Relaxed surfaces of AlPO4 (P2/c)

Miller indices refer to the conventional cell with roughly a = 10.9 Å, b = 4.9 Å, c = 8.7 Å, beta = 90.1°. A slab's termination, or an adsorbate's site, needn't be the most stable one. Unless it was free, the lattice is the bulk crystal's, which may come from another functional.

A (101) slab (12 Al, 48 O and 12 P atoms), relaxed in r2SCAN with the first 32 atoms held:
72
Lattice="4.8723 0 0 0 13.9861 0 0 0 28.0702" pbc="T T F"
P 1.269 6.905 11.875
Al 3.68 13.908 11.869
O 3.145 3.831 12.066
O 0.803 11.032 12.112
O 2.731 6.664 12.238
P 2.252 2.617 12.335
Al 4.691 9.61 12.335
O 0.446 13.517 12.309
O 0.446 5.704 12.362
O 2.731 12.556 12.432
O 3.145 1.404 12.605
O 0.803 8.189 12.559
Al 3.68 5.313 12.802
P 1.269 12.315 12.796
O 1.353 2.858 13.546
O 3.716 9.796 13.759
O 1.156 12.171 14.312
O 3.519 5.123 14.524
Al 1.192 2.667 15.268
P 3.603 9.651 15.274
O 1.728 6.577 15.466
O 4.069 13.778 15.511
O 2.141 9.41 15.638
O 4.426 2.277 15.708
P 2.62 5.363 15.735
Al 0.181 12.356 15.735
O 2.141 1.316 15.832
O 4.426 8.45 15.761
O 1.728 4.15 16.004
O 4.069 10.935 15.958
P 3.603 1.075 16.196
Al 1.192 8.059 16.201
O 4.385 5.45 7.897
O 2.472 12.712 8.019
O 2.333 3.944 8.648
O 1.646 1.063 8.652
O 4.044 8.219 8.678
O 4.712 10.651 8.682
Al 1.383 11.447 8.812
P 3.757 4.444 8.907
O 2.347 10.012 8.954
O 4.598 3.179 9.057
Al 4.642 6.687 9.233
P 2.182 13.714 9.176
Al 1.35 2.646 9.343
P 3.777 9.604 9.286
O 1.121 12.835 9.902
O 3.357 0.019 10.121
O 3.77 5.402 10.131
O 1.104 7.042 10.338
O 3.881 9.492 10.806
O 1.412 2.397 11.078
O 3.461 5.584 16.993
O 0.991 12.474 17.265
O 3.768 0.939 17.733
O 1.102 2.579 17.94
O 1.515 7.961 17.949
O 3.751 9.131 18.168
Al 3.522 5.335 18.727
Al 0.23 1.293 18.837
P 1.095 12.363 18.784
P 2.691 8.253 18.895
O 0.275 4.801 19.013
O 2.525 11.955 19.116
P 1.115 3.536 19.163
Al 3.489 10.52 19.259
O 2.539 4.037 19.422
O 3.226 6.917 19.418
O 0.161 11.315 19.388
O 0.828 13.747 19.392
O 2.4 9.254 20.051
O 0.487 2.53 20.173
